Relaxed structures from a DFT study of PO adsorbed on Mo(110)

They can include metastable forms and reference structures, such as a clean host or a free molecule. Learned potentials proposed many of the starting structures, and made any amorphous part.

A slab (Mo64OP), relaxed in rev-vdW-DF2 with the first 32 atoms held:
66
Lattice="10.9074 0 0 -3.6358 10.2836 0 0 0 22.5" pbc="T T F"
Mo 0 0 6
Mo 2.727 0 6
Mo 5.454 0 6
Mo 8.181 0 6
Mo -0.909 2.571 6
Mo 1.818 2.571 6
Mo 4.545 2.571 6
Mo 7.272 2.571 6
Mo -1.818 5.142 6
Mo 0.909 5.142 6
Mo 3.636 5.142 6
Mo 6.363 5.142 6
Mo -2.727 7.713 6
Mo 0 7.713 6
Mo 2.727 7.713 6
Mo 5.454 7.713 6
Mo 0.909 1.285 8.226
Mo 3.636 1.285 8.226
Mo 6.363 1.285 8.226
Mo 9.089 1.285 8.226
Mo 0 3.856 8.226
Mo 2.727 3.856 8.226
Mo 5.454 3.856 8.226
Mo 8.181 3.856 8.226
Mo -0.909 6.427 8.226
Mo 1.818 6.427 8.226
Mo 4.545 6.427 8.226
Mo 7.272 6.427 8.226
Mo -1.818 8.998 8.226
Mo 0.909 8.998 8.226
Mo 3.636 8.998 8.226
Mo 6.363 8.998 8.226
Mo 0.941 5.173 10.421
Mo 4.526 10.27 10.443
Mo 2.711 0.013 10.467
Mo 5.444 0.003 10.462
Mo 10.895 0.013 10.49
Mo 1.821 2.577 10.467
Mo 4.542 2.569 10.459
Mo 7.273 2.565 10.467
Mo 9.994 2.562 10.476
Mo -1.802 5.14 10.464
Mo 3.65 5.144 10.461
Mo 6.375 5.132 10.467
Mo -2.724 7.707 10.453
Mo -0.005 7.721 10.463
Mo 2.732 7.72 10.462
Mo 5.46 7.708 10.472
Mo 3.591 1.296 12.602
Mo 6.364 1.275 12.598
Mo 2.768 3.847 12.612
Mo 5.446 3.846 12.6
Mo 0.085 3.959 12.576
Mo -0.929 6.448 12.607
Mo 1.833 6.431 12.577
Mo 4.534 6.425 12.601
Mo 7.297 6.386 12.598
Mo 6.359 8.934 12.576
Mo -1.836 9.005 12.599
Mo 0.909 8.991 12.594
Mo 3.624 9.002 12.594
Mo 0.899 1.248 12.71
Mo 9.026 1.25 12.667
Mo 8.174 3.797 12.68
O 10.321 1.389 14.276
P 9.809 3.069 14.479

A slab (Mo64OP), relaxed in rev-vdW-DF2 with the first 32 atoms held:
66
Lattice="10.9074 0 0 -3.6358 10.2836 0 0 0 22.5" pbc="T T F"
Mo 0 0 6
Mo 2.727 0 6
Mo 5.454 0 6
Mo 8.181 0 6
Mo -0.909 2.571 6
Mo 1.818 2.571 6
Mo 4.545 2.571 6
Mo 7.272 2.571 6
Mo -1.818 5.142 6
Mo 0.909 5.142 6
Mo 3.636 5.142 6
Mo 6.363 5.142 6
Mo -2.727 7.713 6
Mo 0 7.713 6
Mo 2.727 7.713 6
Mo 5.454 7.713 6
Mo 0.909 1.285 8.226
Mo 3.636 1.285 8.226
Mo 6.363 1.285 8.226
Mo 9.089 1.285 8.226
Mo 0 3.856 8.226
Mo 2.727 3.856 8.226
Mo 5.454 3.856 8.226
Mo 8.181 3.856 8.226
Mo -0.909 6.427 8.226
Mo 1.818 6.427 8.226
Mo 4.545 6.427 8.226
Mo 7.272 6.427 8.226
Mo -1.818 8.998 8.226
Mo 0.909 8.998 8.226
Mo 3.636 8.998 8.226
Mo 6.363 8.998 8.226
Mo 0.928 5.155 10.443
Mo 4.513 10.253 10.421
Mo 2.715 0.01 10.467
Mo 10.891 0.002 10.464
Mo -0.905 2.58 10.475
Mo 1.816 2.577 10.468
Mo 4.547 2.573 10.459
Mo 7.269 2.565 10.467
Mo -1.806 5.129 10.49
Mo 3.645 5.14 10.462
Mo 6.378 5.129 10.467
Mo -0.007 7.717 10.472
Mo 2.722 7.705 10.461
Mo 5.459 7.705 10.463
Mo 8.178 7.718 10.453
Mo 1.804 10.281 10.461
Mo 9.005 1.183 12.576
Mo 3.643 1.296 12.6
Mo 6.322 1.295 12.612
Mo 5.498 3.845 12.602
Mo 2.725 3.867 12.598
Mo 1.83 6.423 12.594
Mo 4.545 6.436 12.594
Mo 7.29 6.421 12.599
Mo -0.905 6.491 12.576
Mo -1.843 9.04 12.598
Mo 0.92 9.001 12.601
Mo 3.62 8.995 12.578
Mo 6.383 8.978 12.607
Mo 0.915 1.345 12.679
Mo 0.063 3.893 12.667
Mo 8.191 3.893 12.71
O -1.234 3.753 14.275
P -0.722 2.075 14.479

A slab (Mo64OP), relaxed in rev-vdW-DF2 with the first 32 atoms held:
66
Lattice="10.9074 0 0 -3.6358 10.2836 0 0 0 22.5" pbc="T T F"
Mo 0 0 6
Mo 2.727 0 6
Mo 5.454 0 6
Mo 8.181 0 6
Mo -0.909 2.571 6
Mo 1.818 2.571 6
Mo 4.545 2.571 6
Mo 7.272 2.571 6
Mo -1.818 5.142 6
Mo 0.909 5.142 6
Mo 3.636 5.142 6
Mo 6.363 5.142 6
Mo -2.727 7.713 6
Mo 0 7.713 6
Mo 2.727 7.713 6
Mo 5.454 7.713 6
Mo 0.909 1.285 8.226
Mo 3.636 1.285 8.226
Mo 6.363 1.285 8.226
Mo 9.089 1.285 8.226
Mo 0 3.856 8.226
Mo 2.727 3.856 8.226
Mo 5.454 3.856 8.226
Mo 8.181 3.856 8.226
Mo -0.909 6.427 8.226
Mo 1.818 6.427 8.226
Mo 4.545 6.427 8.226
Mo 7.272 6.427 8.226
Mo -1.818 8.998 8.226
Mo 0.909 8.998 8.226
Mo 3.636 8.998 8.226
Mo 6.363 8.998 8.226
Mo -1.799 5.156 10.443
Mo 1.786 10.253 10.421
Mo 8.164 0.002 10.464
Mo 10.896 0.01 10.467
Mo -0.911 2.576 10.468
Mo 1.821 2.573 10.459
Mo 4.542 2.565 10.467
Mo 7.276 2.58 10.476
Mo 0.919 5.139 10.462
Mo 3.651 5.129 10.467
Mo 6.375 5.129 10.49
Mo -0.005 7.705 10.461
Mo 2.732 7.705 10.463
Mo 5.451 7.718 10.453
Mo 8.174 7.718 10.472
Mo -0.923 10.281 10.461
Mo 6.277 1.183 12.576
Mo 0.917 1.296 12.6
Mo 3.595 1.295 12.612
Mo 2.772 3.845 12.602
Mo -0.002 3.867 12.598
Mo -0.897 6.424 12.594
Mo 1.818 6.435 12.594
Mo 4.563 6.421 12.599
Mo 7.275 6.492 12.576
Mo -1.807 9.001 12.601
Mo 0.894 8.995 12.578
Mo 3.656 8.978 12.607
Mo 6.337 9.04 12.598
Mo 9.096 1.345 12.68
Mo 5.464 3.894 12.71
Mo 8.244 3.893 12.667
O 6.95 3.753 14.277
P 7.46 2.075 14.478

A slab (Mo64OP), relaxed in rev-vdW-DF2 with the first 32 atoms held:
66
Lattice="10.9074 0 0 -3.6358 10.2836 0 0 0 22.5" pbc="T T F"
Mo 0 0 6
Mo 2.727 0 6
Mo 5.454 0 6
Mo 8.181 0 6
Mo -0.909 2.571 6
Mo 1.818 2.571 6
Mo 4.545 2.571 6
Mo 7.272 2.571 6
Mo -1.818 5.142 6
Mo 0.909 5.142 6
Mo 3.636 5.142 6
Mo 6.363 5.142 6
Mo -2.727 7.713 6
Mo 0 7.713 6
Mo 2.727 7.713 6
Mo 5.454 7.713 6
Mo 0.909 1.285 8.226
Mo 3.636 1.285 8.226
Mo 6.363 1.285 8.226
Mo 9.089 1.285 8.226
Mo 0 3.856 8.226
Mo 2.727 3.856 8.226
Mo 5.454 3.856 8.226
Mo 8.181 3.856 8.226
Mo -0.909 6.427 8.226
Mo 1.818 6.427 8.226
Mo 4.545 6.427 8.226
Mo 7.272 6.427 8.226
Mo -1.818 8.998 8.226
Mo 0.909 8.998 8.226
Mo 3.636 8.998 8.226
Mo 6.363 8.998 8.226
Mo 8.187 0.022 10.443
Mo 0.891 5.102 10.423
Mo 5.46 0 10.467
Mo 1.82 2.558 10.461
Mo 4.546 2.574 10.459
Mo 7.266 2.58 10.462
Mo 9.993 2.564 10.462
Mo 3.632 5.137 10.467
Mo 9.081 5.144 10.464
Mo 6.346 5.152 10.467
Mo -2.721 7.712 10.453
Mo 0.007 7.699 10.464
Mo 2.733 7.72 10.476
Mo 5.437 7.72 10.49
Mo -3.629 10.279 10.472
Mo -0.896 10.276 10.467
Mo 0.907 1.296 12.601
Mo 3.643 1.297 12.599
Mo 6.374 1.287 12.598
Mo 9.08 1.295 12.594
Mo 0.002 3.839 12.578
Mo 2.749 3.821 12.612
Mo 5.429 3.895 12.601
Mo 8.188 3.86 12.595
Mo 1.751 6.311 12.578
Mo -0.935 6.441 12.607
Mo 7.258 6.444 12.599
Mo -1.771 8.989 12.599
Mo 6.421 9.022 12.577
Mo 4.576 6.447 12.71
Mo 0.961 9.025 12.679
Mo 3.648 9.068 12.668
O 3.942 7.797 14.273
P 2.187 7.726 14.48

A slab (Mo64OP), relaxed in rev-vdW-DF2 with the first 32 atoms held:
66
Lattice="10.9074 0 0 -3.6358 10.2836 0 0 0 22.5" pbc="T T F"
Mo 0 0 6
Mo 2.727 0 6
Mo 5.454 0 6
Mo 8.181 0 6
Mo -0.909 2.571 6
Mo 1.818 2.571 6
Mo 4.545 2.571 6
Mo 7.272 2.571 6
Mo -1.818 5.142 6
Mo 0.909 5.142 6
Mo 3.636 5.142 6
Mo 6.363 5.142 6
Mo -2.727 7.713 6
Mo 0 7.713 6
Mo 2.727 7.713 6
Mo 5.454 7.713 6
Mo 0.909 1.285 8.226
Mo 3.636 1.285 8.226
Mo 6.363 1.285 8.226
Mo 9.089 1.285 8.226
Mo 0 3.856 8.226
Mo 2.727 3.856 8.226
Mo 5.454 3.856 8.226
Mo 8.181 3.856 8.226
Mo -0.909 6.427 8.226
Mo 1.818 6.427 8.226
Mo 4.545 6.427 8.226
Mo 7.272 6.427 8.226
Mo -1.818 8.998 8.226
Mo 0.909 8.998 8.226
Mo 3.636 8.998 8.226
Mo 6.363 8.998 8.226
Mo 4.538 2.547 10.431
Mo -2.706 7.727 10.431
Mo 0 0.003 10.467
Mo 2.727 0 10.467
Mo 8.179 0.003 10.456
Mo 1.815 2.57 10.467
Mo 7.266 2.576 10.466
Mo 9.991 2.576 10.465
Mo 0.906 5.142 10.456
Mo 3.639 5.128 10.464
Mo 9.083 5.145 10.466
Mo 6.337 5.16 10.488
Mo 0.006 7.711 10.458
Mo 2.746 7.699 10.468
Mo 5.468 7.715 10.464
Mo 1.822 10.279 10.458
Mo 0.914 1.282 12.602
Mo 3.644 1.29 12.591
Mo 6.369 1.28 12.598
Mo 9.094 1.281 12.6
Mo 2.719 3.849 12.588
Mo 5.452 3.791 12.631
Mo 8.214 3.833 12.617
Mo 0.006 3.854 12.6
Mo -0.902 6.423 12.598
Mo 1.796 6.426 12.595
Mo 7.333 6.45 12.631
Mo -1.819 8.989 12.591
Mo 0.903 9.003 12.592
Mo 3.63 9.02 12.595
Mo 6.367 9.008 12.588
Mo 4.444 6.499 12.824
P 6.076 5.345 14.407
O 4.718 6.306 14.753
